Relaxed surfaces of CaMgSi2O6 (C2/c)

Miller indices refer to the conventional cell with roughly a = 9.8 Å, b = 8.9 Å, c = 5.3 Å, beta = 105.9°. A slab's termination, or an adsorbate's site, needn't be the most stable one. Unless it was free, the lattice is the bulk crystal's, which may come from another functional.

A (110) slab (4 Ca, 4 Mg, 24 O and 8 Si atoms), relaxed in r2SCAN:
40
Lattice="5.26 0 0 1.3442 6.4681 0 0 0 29.3897" pbc="T T F"
O 2.056 6.422 7.897
O 5.644 4.321 8.917
Si 1.75 5.304 8.97
O 2.918 4.117 9.125
Ca 1.139 1.731 9.217
Si 4.354 4.007 9.926
O 4.536 2.444 10.343
O 1.654 6.19 10.342
Mg 3.987 0.581 11.094
O 4.371 5.111 11.133
O 2.185 1.304 11.597
Mg 2.643 5.838 12.025
O 1.898 3.957 12.21
Si 2.178 2.478 12.695
O 4.805 0.191 12.884
Ca 5.235 4.525 13.292
O 3.61 2.467 13.573
O 0.966 2.223 13.845
O 3.43 5.823 13.897
Si 4.812 1.353 13.984
Si 3.136 5.449 15.405
O 4.519 0.979 15.493
O 1.723 4.579 15.545
O 4.339 4.336 15.817
Ca 2.714 2.278 16.097
O 1.799 0.143 16.505
Si 5.771 4.324 16.695
O 0.79 2.845 17.18
Mg 5.306 0.964 17.365
O 5.764 5.498 17.793
O 3.577 1.691 18.256
Mg 3.962 6.222 18.296
O 1.034 0.613 19.048
O 3.413 4.359 19.047
Si 3.595 2.795 19.464
Ca 1.55 5.071 20.173
O 5.031 2.686 20.265
Si 0.939 1.499 20.42
O 2.304 2.481 20.473
O 0.633 0.381 21.493

A (110) slab (4 Ca, 4 Mg, 24 O and 8 Si atoms), relaxed in r2SCAN:
40
Lattice="5.26 0 0 1.3442 6.4681 0 0 0 27.5778" pbc="T T F"
O 0.715 0.852 7.481
O 5.92 3.658 7.995
Mg 1.275 5.639 8.089
Si 0.848 2.107 8.42
O 4.831 6.213 8.787
O 2.274 2.107 9.341
Ca 4.08 4.196 9.421
O 4.884 1.925 9.641
Si 3.471 1.006 9.755
O 2.149 5.418 9.855
O 3.214 0.678 11.298
O 5.646 4.169 11.426
Si 1.82 5.033 11.363
O 3.033 3.915 11.698
Ca 1.287 1.804 11.772
O 1.786 6.196 12.461
Si 4.443 3.918 12.6
O 4.734 2.449 13.118
Mg 3.942 0.56 13.193
O 4.424 5.141 13.631
O 2.18 1.327 13.947
Mg 2.662 5.908 14.385
O 1.87 4.019 14.459
Si 2.162 2.55 14.977
O 4.818 0.272 15.116
Ca 5.317 4.664 15.806
O 3.571 2.553 15.879
Si 4.784 1.435 16.215
O 0.958 2.299 16.152
O 3.39 5.79 16.28
O 4.455 1.05 17.723
Si 3.133 5.462 17.823
O 1.72 4.543 17.937
Ca 2.524 2.272 18.157
O 4.331 4.361 18.237
O 1.773 0.255 18.791
Si 5.756 4.361 19.158
Mg 5.329 0.829 19.489
O 0.684 2.81 19.583
O 5.889 5.616 20.097

A (010) slab (6 Ca, 6 Mg, 36 O and 12 Si atoms), relaxed in r2SCAN:
60
Lattice="5.26 0 0 -2.5716 9.3807 0 0 0 28.3908" pbc="T T F"
O 1.748 3.326 7.528
O 3.571 6.055 7.528
Ca 0.029 4.69 7.942
Si 2.22 2.656 8.864
Si 3.099 6.725 8.864
O 2.34 1.066 9.014
O 2.979 8.315 9.014
Mg 3.945 0 9.226
O 3.725 3.27 9.43
O 1.594 6.111 9.43
O 1.086 3.267 10.003
O -1.028 6.114 10.003
Mg 1.315 0 10.532
O 4.865 1.123 10.553
Si -0.386 2.732 10.559
Si 0.444 6.649 10.559
O 0.453 8.258 10.553
Ca 2.659 4.69 11.477
O -0.738 3.431 11.939
O 0.797 5.95 11.939
O 2.079 1.266 11.983
O -2.02 8.115 11.983
Ca 3.945 0 12.475
Si 1.786 2.002 13.357
O 1.778 3.602 13.408
Mg 0.029 4.69 13.378
O 3.54 5.778 13.408
Si -1.728 7.379 13.357
O 0.366 1.407 14.013
O -0.307 7.974 14.013
O 2.996 1.407 14.378
O 2.323 7.974 14.378
Si 4.416 2.002 15.034
O -0.852 3.602 14.982
Mg 2.659 4.69 15.013
O 0.91 5.778 14.982
Si 0.902 7.379 15.034
Ca 1.315 0 15.915
O 4.709 1.266 16.408
O 0.61 8.115 16.408
O 1.892 3.431 16.452
O 3.427 5.95 16.452
Ca 0.029 4.69 16.914
O 2.235 1.123 17.838
Si 2.244 2.732 17.832
Si 3.074 6.649 17.832
O -2.177 8.258 17.838
Mg 3.945 0 17.859
O 3.716 3.267 18.388
O 1.602 6.114 18.388
O 1.095 3.27 18.96
O -1.036 6.111 18.96
Mg 1.315 0 19.165
O -0.29 1.066 19.377
O 0.349 8.315 19.377
Si -0.41 2.656 19.527
Si 0.469 6.725 19.527
Ca 2.659 4.69 20.449
O -0.882 3.326 20.863
O 0.941 6.055 20.863

A (11-1) slab (6 Ca, 6 Mg, 36 O and 12 Si atoms), relaxed in r2SCAN:
60
Lattice="6.6063 0 0 -0.4694 7.5464 0 0 0 27.9085" pbc="T T F"
O 1.497 6.755 7.868
O 4.674 0.068 8.145
O 0.636 3.456 8.248
O 2.778 1.724 8.309
Mg 6.092 7.044 8.284
Si 3.119 0.121 8.496
Ca 5.053 2.46 8.898
Si 1.41 2.31 9.015
O 4.063 4.622 8.978
O 0.415 1.1 9.337
Ca 1.76 5.072 9.419
O 6.193 6.002 9.93
O 2.378 7.356 10.226
Si 4.982 4.951 10.254
O 2.049 2.977 10.389
O 5.567 3.587 10.844
Mg 0.351 0.094 11.132
O 5.083 0.783 11.215
O 3.981 5.692 11.392
Si 3.483 7.26 11.465
Si 1.932 2.838 12.021
O 0.829 1.71 12.302
Mg 5.352 2.409 12.416
O 1.472 4.364 12.526
O 3.364 2.685 12.677
O -0.089 6.461 12.759
O 2.906 7.331 13.019
Si 0.308 5.077 13.442
Ca 3.563 4.806 13.621
O 5.734 4.035 13.726
O 5.338 1.291 14.182
Ca 0.902 0.52 14.287
Si 4.158 0.248 14.467
O 1.09 5.541 14.89
O 4.085 6.411 15.149
O 1.101 2.641 15.231
O 2.993 0.962 15.382
Mg 5.72 2.917 15.492
O 3.637 3.616 15.606
Si 2.533 2.487 15.888
Si 0.514 5.612 16.444
O 0.015 7.18 16.517
O 5.989 4.542 16.694
Mg 4.115 5.231 16.776
O 5.505 1.738 17.064
O 2.416 2.348 17.519
Si 6.09 0.375 17.654
O 1.618 5.516 17.682
O 4.409 6.87 17.979
Ca 2.705 0.254 18.49
O 4.051 4.225 18.572
O 0.403 0.703 18.93
Si 3.056 3.015 18.893
Ca 6.019 2.865 19.01
Si 1.347 5.205 19.412
O 1.688 3.602 19.6
Mg 4.51 5.828 19.624
O 3.829 1.87 19.66
O -0.208 5.257 19.764
O 2.499 6.117 20.04

A (13-1) slab (10 Ca, 10 Mg, 60 O and 20 Si atoms), relaxed in r2SCAN:
100
Lattice="9.244 0 0 2.9225 9.2774 0 0 0 26.8139" pbc="T T F"
O 0.287 0.387 6.631
O 5.035 0.231 7.521
O 10.268 7.242 7.486
Ca 7.5 0.174 7.616
O 2.431 1.851 7.623
O 5.815 5.043 7.63
Si 1.442 0.562 7.681
Ca 7.986 5.49 7.923
O 5.409 8.578 8.069
Mg 4.663 2.045 8.209
O 3.413 6.237 8.495
Si 6.992 8.699 8.507
Mg 2.029 3.43 8.589
Si 11.034 6.498 8.646
Si 4.707 5.164 8.759
O 6.531 2.203 8.916
O 10.298 5.067 8.923
O 3.924 3.705 9.004
O 0.507 0.593 9.116
O 7.506 7.295 9.077
O 3.984 0.543 9.855
O 7.916 4.302 10.018
O 10.974 7.493 10.02
Si 7.154 2.887 10.218
O 5.277 5.665 10.184
O 1.414 2.738 10.346
Ca 4.269 7.674 10.413
Si 0.536 1.387 10.55
Mg 7.131 6.091 10.817
O 8.217 1.796 10.897
Mg 9.839 4.525 10.986
O 8.963 8.95 11.219
Ca 3.542 3.068 11.255
Si 7.343 9.155 11.298
Si 10.026 7.657 11.374
O 6.044 3.061 11.476
O 9.125 6.334 11.55
O 1.099 0.37 11.626
O 6.498 7.853 11.596
O 2.461 5.043 11.713
O 4.171 1.044 12.455
O 10.907 8.135 12.618
O 6.813 5.348 12.735
O 4.181 6.916 12.698
O 9.369 3.682 12.78
Si 6.045 3.957 12.919
Si 3.376 5.562 12.907
Ca 7.075 0.998 12.986
O 4.42 4.264 13.158
Mg 3.509 8.74 13.337
Mg 6.094 7.173 13.477
O 2.26 2.372 13.656
Ca 8.85 5.638 13.828
Si 3.305 1.074 13.907
Si 9.879 2.678 13.895
O 6.555 2.954 14.034
O 9.111 1.287 14.079
O 5.422 8.997 14.116
O 7.94 7.778 14.196
O 2.509 5.592 14.359
O 4.22 1.593 15.101
O 5.582 6.266 15.188
O 3.105 8.06 15.218
O 6.8 0.301 15.264
O 9.88 3.575 15.338
Si 8.821 8.256 15.44
Si 2.26 6.758 15.516
Ca 3.139 3.568 15.559
O 9.884 6.963 15.595
Mg 6.085 2.11 15.828
O 7.707 4.839 15.917
Mg 8.793 0.544 15.997
Si 6.145 5.249 16.264
Ca 5.333 8.239 16.4
O 5.266 3.898 16.468
O 1.403 0.971 16.63
Si 8.77 3.748 16.596
O 8.008 2.334 16.796
O 7.873 8.42 16.793
O 2.696 6.092 16.959
O 6.174 6.043 17.698
O 11.341 8.618 17.737
O 2.757 2.931 17.81
O 5.627 1.568 17.89
O 9.393 4.432 17.898
Si 1.974 1.472 18.055
Si 4.89 0.138 18.168
Mg 4.651 3.206 18.225
O 3.267 0.399 18.319
Si 2.611 7.214 18.307
Mg 2.017 4.59 18.605
O 4.194 7.335 18.745
Ca 7.939 1.146 18.891
Si 5.238 6.074 19.133
O 0.866 1.593 19.184
O 4.249 4.784 19.191
Ca 8.424 6.461 19.198
O 10.89 6.404 19.293
O 8.579 8.671 19.328
O 6.393 6.248 20.183
